Relaxed structures: amorphous B49Si35H16 at 2.037 g/cm³

A learned potential made each cell by melting and quenching, and DFT then relaxed it at 0 K.

A cell of the glass, at a fixed density (B56H18Si40), relaxed in r2SCAN+rVV10:
114
Lattice="11.2506 0 0 0 11.2506 0 0 0 11.2506" pbc="T T T"
B 9.291 8.731 0.037
B 3.464 5.851 0.052
B 7.72 7.92 0.065
Si 2.706 1.044 0.229
B 2.364 4.455 0.39
H 4.773 7.99 0.619
Si 6.93 11.134 0.647
Si 9.396 0.206 0.729
Si 10.307 4.413 0.829
Si 5.347 3.454 0.934
B 8.304 5.123 0.926
B 0.937 6.931 0.858
Si 4.95 1.143 1.047
H 7.842 2.638 1.023
B 3.826 7.371 1.02
Si 10.57 2.196 1.084
B 7.336 3.729 1.053
B 0.918 5.112 1.142
B 3.788 4.632 1.449
B 7.561 6.72 1.388
Si 1.366 9.951 1.374
B 2.276 8.216 1.567
B 8.555 8.236 1.672
Si 1.494 2.125 2.021
B 2.143 4.058 2.046
Si 10.273 9.554 2.056
B 0.169 6.234 2.338
B 0.7 7.902 2.344
B 4.227 6.15 2.375
Si 7.212 9.642 2.426
Si 9.292 6.212 2.537
B 3.569 7.731 2.701
Si 6.128 6.575 2.866
Si 4.392 0.11 3.035
B 3.305 4.835 3.126
Si 5.074 9.045 3.197
B 1.155 10.648 3.256
B 1.554 5.119 3.406
B 2.099 8.111 3.463
B 10.791 10.928 3.643
B 1.115 1.11 3.699
H 9.825 2.015 3.721
B 0.974 6.797 3.758
H 7.124 3.628 3.932
H 3.883 4.136 3.907
B 2.897 6.492 3.892
B 2.585 0.012 3.958
B 10.587 1.311 4.317
Si 6.387 10.924 4.271
B 8.6 5.764 4.366
B 1.956 9.574 4.389
B 6.902 6.139 4.683
B 7.464 4.433 4.756
H 10.866 8.766 4.753
B 0.179 9.819 4.849
H 8.372 8.306 4.951
H 9.906 3.672 5.1
B 0.677 2.105 5.151
Si 1.086 4.123 5.165
B 10.172 11.077 5.208
B 8.186 7.191 5.344
B 2.302 1.148 5.438
H 9.078 10.638 5.413
H 3.23 1.9 5.526
B 9.087 4.44 5.46
Si 0.185 6.386 5.548
Si 5.266 9.394 5.542
B 2.848 10.605 5.492
B 9.53 6.116 5.818
B 6.354 5.047 6.002
Si 3.372 6.592 5.998
H 4.028 10.492 5.956
B 10.634 1.257 6.06
H 5.226 4.661 6.074
B 1.473 9.713 6.059
B 6.803 6.733 6.383
B 7.703 3.99 6.471
B 0.17 10.921 6.611
B 0.999 1.336 6.679
Si 1.59 7.871 6.689
H 9.83 1.797 6.753
B 1.953 11.173 6.849
H 7.517 2.878 6.863
Si 2.452 4.683 7.004
B 8.45 6.748 7.028
B 9.005 5.019 7.147
Si 5.172 7.677 7.061
B 7.324 5.435 7.466
H 1.161 2.046 7.629
H 10.87 10.463 7.567
H 2.507 11.144 7.906
H 4.655 10.511 8.32
Si 9.283 7.949 8.368
Si 3.707 3.515 8.645
Si 0.37 7.699 8.651
Si 10.072 4.569 8.901
Si 1.008 5.47 8.902
Si 4.714 9.126 8.895
Si 6.691 5.39 9.361
Si 4.451 5.51 9.6
Si 8.848 9.869 9.553
Si 2.433 8.701 9.681
Si 5.762 3.314 9.832
Si 10.458 0.329 9.862
Si 11.027 2.633 9.902
B 8.956 7.219 10.236
Si 2.133 2.958 10.258
Si 6.652 9.38 10.352
Si 1.34 10.644 10.444
B 9.4 5.576 10.593
Si 10.829 7.539 10.818
B 1.697 5.823 10.876
B 7.745 6.178 10.88
B 2.484 7.325 11.207

A cell of the glass, at a fixed density (B54H18Si39), relaxed in r2SCAN+rVV10:
111
Lattice="11.1429 0 0 0 11.1429 0 0 0 11.1429" pbc="T T T"
Si 10.749 6.502 0.003
B 1.304 5.138 0.238
Si 2.041 7.257 0.234
H 5.767 3.809 0.365
B 10.908 4.446 0.38
Si 3.778 9.862 0.369
H 7.735 5.531 0.55
Si 7.835 0.369 0.78
Si 6.648 7.939 0.839
Si 1.586 9.733 1
H 1.872 4.99 1.431
B 5.6 3.822 1.547
B 7.28 6.135 1.505
B 4.846 8.637 1.457
H 3.148 2.961 1.679
B 10.565 7.392 1.731
B 0.719 4.433 1.82
Si 3.769 6.911 1.814
H 5.558 1.23 1.986
Si 7.986 9.596 2.05
H 8.028 3.069 2.224
H 1.198 3.442 2.233
B 4.082 3.347 2.305
B 4.609 5.089 2.375
B 5.526 2.32 2.498
B 6.383 5.087 2.512
Si 8.808 6.626 2.519
B 9.606 8.507 2.477
H 5.049 9.227 2.511
B 6.947 3.375 2.643
Si 11.124 5.894 2.963
H 9.2 1.011 3.229
H 0.762 2.288 3.28
B 11.078 8.135 3.32
Si 1.056 9.782 3.374
B 3.926 4.299 3.785
B 4.483 2.617 3.879
B 5.389 5.355 3.995
Si 3.302 7.873 3.971
B 6.249 2.618 4.11
B 6.776 4.301 4.143
B 9.489 7.891 4.114
Si 6.997 10.402 4.089
B 9.84 1.07 4.236
H 2.843 4.61 4.164
B 0.286 1.85 4.26
B 9.559 6.102 4.309
H 3.796 1.696 4.358
B 0.137 0.105 4.474
B 2.653 9.607 4.555
B 10.947 6.972 4.689
H 9.467 3.616 4.752
B 5.232 3.845 4.867
B 10.05 2.573 5.144
Si 5.195 7.081 5.054
Si 8.325 4.933 5.223
Si 1.845 6.312 5.328
Si 3.08 0.205 5.374
Si 7.049 1.282 5.359
Si 8.76 9.173 5.428
B 9.857 10.91 5.449
B 1.273 1.076 5.493
Si 6.234 9.043 5.697
B 9.028 1.297 5.809
B 0.517 2.607 5.851
H 5.131 3.928 6.135
B 0.344 10.951 6.245
Si 1.694 4.155 6.292
Si 1.606 9.395 6.456
Si 11.141 7.696 6.573
Si 3.65 7.134 6.838
B 10.123 2.239 6.867
B 4.241 0.277 7.017
B 5.904 0.901 6.979
B 10.084 0.472 7.064
B 0.509 1.349 7.134
B 9.195 8.466 7.197
B 5.608 10.273 7.243
Si 3.81 3.612 7.262
Si 8.297 5.575 7.522
B 4.601 1.808 7.85
B 3.001 8.813 7.801
H 7.936 10.902 7.909
B 9.722 7.057 8.04
Si 9.609 3.727 8.123
B 6.785 0.016 8.195
Si 0.524 4.826 8.174
B 4.116 10.035 8.211
B 0.345 6.787 8.343
Si 6.246 6.334 8.524
B 3.516 0.612 8.633
B 6.225 1.691 8.567
Si 4.052 5.539 8.597
H 6.964 2.627 8.678
Si 9.501 10.707 8.764
Si 1.578 1.2 8.92
B 8.958 8.514 8.895
Si 2.17 7.417 8.984
B 5.793 9.872 8.962
B 10.38 7.557 9.544
B 4.7 1.487 9.605
Si 6.966 8.3 9.603
B 4.414 10.774 9.84
Si 1.27 3.618 9.992
B 10.265 9.201 9.969
Si 6.31 0.348 10.152
Si 9.929 3.245 10.349
H 4.357 2.286 10.419
Si 0.43 10.817 10.397
Si 9.66 0.974 10.708
H 9.785 9.389 11.063

A cell of the glass, at a fixed density (B56H18Si40), relaxed in r2SCAN+rVV10:
114
Lattice="11.2506 0 0 0 11.2506 0 0 0 11.2506" pbc="T T T"
Si 5.432 9.317 0.014
B 10.528 9.807 0.04
B 6.648 2.655 0.145
B 8.84 9.347 0.08
B 0.47 8.571 0.22
B 4.962 2.236 0.335
B 3.768 3.409 0.438
B 7.009 4.367 0.428
B 4.125 5.129 0.372
B 11.147 6.984 0.414
B 8.277 7.708 0.355
Si 10.88 3.637 0.49
B 5.814 5.54 0.523
B 9.496 6.542 0.48
B 6.101 1.954 1.61
B 7.246 3.204 1.649
B 0.07 9.563 1.611
B 9.653 10.031 1.566
B 8.38 8.812 1.724
B 3.479 4.443 1.823
B 0.463 7.875 1.83
B 4.7 5.686 1.9
Si 6.616 9.675 1.946
B 4.361 2.703 2.042
B 10.435 6.724 1.982
B 8.765 7.138 2.005
H 8.336 3.018 2.056
B 6.405 4.839 2.146
H 0.834 10.363 2.057
H 2.355 4.607 2.192
H 4.465 6.781 2.297
H 1.46 7.619 2.436
Si 10.616 2.614 2.546
Si 6.985 0.539 2.635
Si 9.339 0.501 2.609
H 3.675 1.913 2.626
H 10.77 5.782 2.642
B 10.013 8.46 2.609
B 5.983 3.198 2.79
B 4.766 4.279 2.998
Si 7.743 5.848 3.245
H 6.575 3.033 3.913
H 4.881 7.442 4.115
Si 9.558 4.192 4.241
H 1.031 10.567 4.251
Si 0.655 2.875 4.389
Si 9.634 8.382 4.624
Si 6.748 1.573 4.669
H 6.154 9.821 4.701
Si 9.813 0.374 4.916
Si 4.435 4.252 4.972
B 7.018 6.391 5.077
B 5.453 7.383 5.157
B 0.521 10.896 5.274
Si 10.047 6.206 5.471
B 7.755 7.994 5.51
B 6.214 9.009 5.579
B 0.266 1.412 5.723
Si 8.743 2.408 5.662
Si 2.208 4.084 5.661
Si 4.921 2.112 5.866
B 5.514 5.729 5.857
B 10.428 9.791 5.876
H 3.679 9.015 6.05
H 7.339 4.073 6.203
B 8.237 6.473 6.326
B 4.714 8.484 6.348
B 7.055 5.215 6.42
B 1.426 0.282 6.607
Si 2.621 6.082 6.82
B 4.568 6.817 6.76
B 7.426 9.161 6.805
B 0.662 9.988 6.826
Si 8.71 10.644 6.777
Si 3.182 1.075 6.944
B 2.116 2.795 7.242
B 5.788 9.483 7.241
Si 0.182 6.444 7.289
B 0.588 1.654 7.394
H 5.425 10.657 7.422
B 5.826 5.686 7.683
B 8.115 7.674 7.707
Si 1.536 8.333 7.66
B 10.408 9.967 7.724
B 7.614 5.956 7.893
Si 5.921 2.111 7.988
Si 8.261 2.446 7.978
B 5.08 8.047 8.056
B 0.438 11.239 8.058
Si 2.849 4.386 8.437
B 6.818 8.733 8.416
B 0.976 3.02 8.503
Si 9.957 8.178 8.638
Si 4.517 0.312 8.722
Si 5.132 4.108 8.832
Si 8.803 4.582 8.809
Si 11.136 4.74 8.788
B 6.567 7.054 8.78
Si 8.825 0.416 8.957
Si 3.392 8.192 9.238
Si 11.023 11.226 9.932
Si 7.411 9.989 10.032
Si 0.445 2.16 10.202
Si 2.953 5.993 10.262
Si 3.46 10.281 10.418
H 7.341 2.056 10.623
B 10.044 8.078 10.704
B 5.379 3.937 10.834
Si 0.781 5.484 10.836
Si 6.473 7.179 10.825
H 1.474 8.72 10.851
H 4.566 1.282 10.983
H 2.778 3.027 11.117
Si 8.862 4.766 11.086

A cell of the glass, at a fixed density (B56H18Si40), relaxed in r2SCAN+rVV10:
114
Lattice="11.2506 0 0 0 11.2506 0 0 0 11.2506" pbc="T T T"
H 6.245 4.256 0.327
B 10.235 11.191 0.272
Si 3.52 0.605 0.427
B 8.468 11.166 0.441
B 5.592 5.247 0.495
H 2.473 8.617 0.525
Si 0.389 9.69 0.482
B 3.34 7.808 0.596
B 2.818 6.106 0.658
Si 8.002 9.163 0.697
H 1.663 5.826 0.779
B 10.99 1.472 0.869
B 9.488 2.663 0.879
B 7.937 1.647 0.977
B 6.299 8.104 1.059
B 4.023 5.065 1.423
Si 10.739 5.83 1.355
B 4.645 8.491 1.437
B 9.444 0.922 1.583
B 6.653 6.505 1.586
Si 1.591 1.399 1.721
Si 0.324 7.904 1.966
B 3.743 6.868 2.136
B 5.244 5.77 2.3
Si 8.448 6.165 2.336
Si 4.4 10.338 2.256
Si 6.643 2.347 2.458
Si 9.241 3.964 2.525
B 5.588 7.47 2.536
Si 9.384 8.537 2.503
Si 1.177 10.527 2.56
Si 4.63 3.674 2.746
Si 0.141 4.462 3.234
B 9.488 0.52 3.277
H 5.61 5.071 3.297
Si 6.232 0.262 3.46
Si 2.244 7.436 3.453
H 5.844 7.861 3.634
Si 1.194 2.389 3.735
B 9.246 10.062 3.828
B 10.871 10.779 3.768
Si 2.819 9.681 3.982
B 10.823 1.209 4.311
B 8.1 0.022 4.407
Si 7.753 3.074 4.542
Si 8.569 6.717 4.617
H 5.055 0.694 4.673
B 9.047 1.517 4.73
B 4.282 3.278 4.704
Si 0.747 6.076 4.83
B 2.752 2.436 5.061
B 10.409 9.737 5.098
Si 10.555 7.792 5.401
B 0.143 11.135 5.423
B 4.663 1.636 5.463
H 2.45 4.936 5.46
B 5.829 3.06 5.564
B 8.731 10.063 5.552
B 3.075 3.97 5.795
H 4.959 5.581 5.819
Si 8.722 4.76 5.907
B 10.335 1.203 5.99
B 4.731 4.425 6.041
Si 2.026 10.709 6.039
B 8.674 0.476 6.131
Si 7.953 8.259 6.177
B 3.047 1.164 6.278
B 10.078 10.751 6.517
B 2.236 2.676 6.693
Si 10.984 4.827 6.654
B 5.88 1.981 6.914
Si 0.201 2.599 6.991
B 4.509 0.967 7.165
B 5.659 3.653 7.279
B 3.709 3.741 7.533
H 2.948 6.897 7.514
H 4.742 11.092 7.492
Si 7.504 1.139 7.586
Si 10.02 7.791 7.756
B 3.2 1.953 7.899
Si 7.451 4.431 7.861
Si 7.733 6.912 8.07
B 4.828 2.394 8.24
H 3.324 4.571 8.288
Si 1.644 9.642 8.27
Si 10.507 10.035 8.351
Si 0.148 6.128 8.61
Si 2.249 7.302 8.777
H 2.591 1.583 8.862
Si 10.447 2.185 9.043
B 8.43 2.956 9.004
H 5.444 5.987 9.111
B 6.818 0.179 9.375
B 8.373 1.089 9.424
H 6.893 10.235 9.394
B 9.852 0.171 9.753
Si 5.292 1.406 10.004
H 5.044 8.839 10.108
B 5.062 6.22 10.217
Si 8.514 7.502 10.179
B 9.473 3.56 10.337
Si 1.76 10.96 10.254
H 3.526 4.144 10.377
Si 9.99 5.554 10.422
B 3.404 6.765 10.414
B 0.046 0.944 10.467
H 7.298 6.423 10.513
B 8.069 2.485 10.623
B 7.3 1.034 10.767
B 3.856 5.138 10.935
B 4.924 7.959 10.905
B 10.957 2.762 10.956
H 0.62 3.53 11.093
B 6.312 6.775 11.178

A cell of the glass, at a fixed density (B54H18Si38), relaxed in r2SCAN+rVV10:
110
Lattice="11.0811 0 0 0 11.0811 0 0 0 11.0811" pbc="T T T"
H 6.766 3.859 0.227
B 5.548 9.057 0.196
Si 5.199 1.285 0.402
B 7.557 4.852 0.383
B 10.303 5.532 0.362
Si 3.867 5.139 0.468
Si 7.593 9.448 0.502
H 11.079 10.778 0.49
B 1.475 8.591 0.693
H 9.466 3.088 0.85
B 8.32 7.581 0.818
B 9.167 4.247 0.85
B 2.391 10.019 0.945
B 4.504 8.045 1.009
B 9.983 7.072 1.197
B 7.156 6.272 1.319
B 0.644 10.179 1.298
Si 2.166 3.7 1.353
B 2.98 8.465 1.507
B 0.095 8.179 1.63
Si 3.351 1.673 1.842
Si 6.912 0.25 1.876
Si 5.263 6.459 1.896
B 9.797 5.455 1.996
H 1.792 6.322 2.001
B 8.084 4.993 2.08
B 1.649 7.507 2.063
B 2.162 0.093 2.169
B 8.609 6.689 2.244
Si 5.287 9.666 2.441
B 3.281 9.878 2.45
B 10.805 9.508 2.696
H 9.631 9.695 2.746
H 10.556 5.126 2.849
B 0.707 10.93 3.04
B 0.543 8.049 3.29
B 2.271 8.577 3.426
Si 1 3.587 3.45
B 2.258 10.378 3.754
Si 8.572 0.593 3.891
Si 10.96 1.448 3.903
Si 7.479 4.179 3.875
B 5.018 6.728 3.897
Si 4.395 1.841 4.025
Si 6.759 1.97 3.958
H 0.057 7.169 3.954
Si 8.416 7.361 4.049
B 5.398 8.506 4.134
B 0.768 9.532 4.117
Si 3.131 3.786 4.398
B 6.527 7.317 4.684
Si 3.467 7.802 4.763
B 3.868 5.659 4.906
Si 8.525 9.541 5.001
Si 9.062 5.375 5.107
Si 3.421 0.003 5.23
Si 0.244 5.045 5.242
Si 5.92 5.434 5.263
B 6.559 8.851 5.482
B 4.704 9.438 5.581
B 0.48 1.459 5.846
H 2.411 3.376 5.944
Si 10.848 9.575 5.865
H 10.534 3.767 6.356
B 2.94 6.465 6.351
B 2.065 0.806 6.52
B 1.727 2.516 6.544
B 4.268 5.246 6.593
B 1.251 6.162 6.625
B 6.696 7.379 6.582
H 9.151 1.123 6.8
B 0.444 0.041 6.893
B 0.051 2.808 6.859
H 4.042 4.122 6.923
Si 10.807 7.537 6.918
Si 8.626 6.613 6.956
B 5.781 9.003 6.98
B 10.296 1.296 7.107
Si 3.746 8.443 7.158
B 5.734 5.916 7.344
B 4.069 6.466 7.852
B 2.486 1.828 7.954
H 6.39 5.199 8.039
B 5.491 7.526 7.991
B 1.215 3.056 8.127
B 1.695 0.245 8.155
H 3.638 2.02 8.22
Si 1.028 5.012 8.414
Si 6.554 10.109 8.421
B 11.053 0.533 8.522
B 10.762 2.26 8.518
Si 9.657 5.491 8.691
Si 2.809 9.818 8.817
B 1.207 1.622 9.18
H 9.938 2.789 9.203
H 5.728 3.611 9.214
Si 10.377 7.999 9.181
H 10.428 10.905 9.259
Si 8.481 9.497 9.404
Si 2.88 6.212 9.55
Si 6.445 7.84 9.791
Si 1.574 8.162 9.891
Si 4.849 10.506 10.01
H 1.453 1.661 10.348
B 8.87 5.157 10.415
Si 5.309 3.483 10.633
B 9.4 6.815 10.634
B 7.634 6.451 10.695
Si 0.87 4.655 10.755
H 2.895 10.528 11.065

A cell of the glass, at a fixed density (B56H18Si40), relaxed in r2SCAN+rVV10:
114
Lattice="11.2506 0 0 0 11.2506 0 0 0 11.2506" pbc="T T T"
Si 6.696 7.311 0.08
Si 7.596 5.129 0.163
H 0.256 3.9 0.383
Si 3.355 1.118 0.451
Si 7.036 2.752 0.489
Si 5.036 4.8 0.693
B 0.67 6.474 0.705
H 6.682 10.558 0.825
B 2.191 5.615 0.858
Si 3.32 8.89 1.048
B 0.682 4.745 1.118
Si 4.848 2.61 1.544
B 2.101 7.28 1.5
Si 2.112 10.884 1.672
B 6.494 9.955 1.838
B 6.583 8.195 1.915
Si 8.943 5.266 2.037
B 10.845 5.865 1.953
H 2.574 3.374 2.245
B 2.043 4.445 2.181
B 0.431 7.44 2.177
H 11.114 8.486 2.168
B 4.993 8.989 2.168
Si 8.776 2.944 2.267
H 8.979 9.219 2.285
B 2.91 5.956 2.429
B 7.862 9.175 2.698
H 4.673 0.218 2.857
B 0.45 4.622 2.87
Si 4.842 5.742 2.904
B 5.322 10.497 3.038
B 1.845 7.161 3.235
B 5.502 7.614 3.193
H 7.612 0.419 3.442
B 7.065 10.609 3.38
B 0.332 6.292 3.526
B 5.187 2.734 3.56
Si 10.787 3.021 3.647
B 7.214 7.764 3.571
B 1.823 5.398 3.651
Si 7.112 2.933 3.918
B 4.627 9.064 3.878
Si 1.733 10.875 3.895
Si 8.184 6.081 4.066
H 4.68 1.777 4.269
Si 2.626 8.685 4.346
B 5.384 4.324 4.355
B 7.488 9.252 4.448
B 5.933 10.073 4.604
H 2.267 4.96 4.664
B 6.005 8.356 4.743
H 9.934 3.539 4.792
Si 0.832 1.581 5.034
Si 10.3 6.435 5.014
B 7.117 4.707 5.052
H 9.168 11.152 5.068
B 4.649 2.749 5.231
H 8.339 9.272 5.271
H 5.682 10.86 5.539
B 5.693 5.272 5.812
Si 2.768 2.688 6.015
Si 5.24 7.166 6.141
B 9.415 0.111 6.204
Si 7.672 2.927 6.236
Si 2.963 7.424 6.298
H 0.377 9.997 6.325
B 5.651 2.221 6.53
B 10.787 1.188 6.569
B 7.088 4.793 6.845
Si 2.61 4.92 6.8
Si 10.317 7.626 6.907
B 10.894 10.706 6.943
B 9.098 1.696 6.956
H 2.386 10.232 7.024
Si 6.095 0.323 7.101
Si 0.275 5.483 7.121
B 8.18 0.228 7.49
B 9.342 10.136 7.539
Si 5.05 4.887 7.678
Si 8.485 6.044 7.701
B 6.29 3.275 7.833
B 3.103 9.619 7.755
B 4.843 10.15 7.95
Si 8.314 8.423 8.025
Si 6.031 8.548 7.993
B 0.221 0.686 8.108
B 10.377 2.056 8.135
B 2.345 7.85 8.133
B 0.575 7.238 8.204
H 1.427 0.849 8.323
Si 2.908 1.982 8.408
B 4.928 6.839 8.411
B 8.81 1.415 8.706
Si 11.02 3.877 8.71
B 10.669 10.482 8.689
Si 2.173 4.106 9.053
B 8.995 10.957 9.074
Si 0.602 8.987 9.332
B 2.589 8.959 9.348
B 3.681 10.303 9.31
B 10.323 0.823 9.446
Si 7.108 2.204 9.39
B 3.591 7.327 9.496
B 5.316 9.648 9.635
Si 5.557 0.346 9.653
Si 9.326 5.22 9.727
B 3.602 0.72 9.785
B 5.325 7.86 9.866
H 8.352 10.466 9.956
Si 8.752 7.758 10.179
Si 10.992 6.987 10.257
B 3.947 8.878 10.418
Si 3.297 5.558 10.492
H 10.644 1.081 10.565
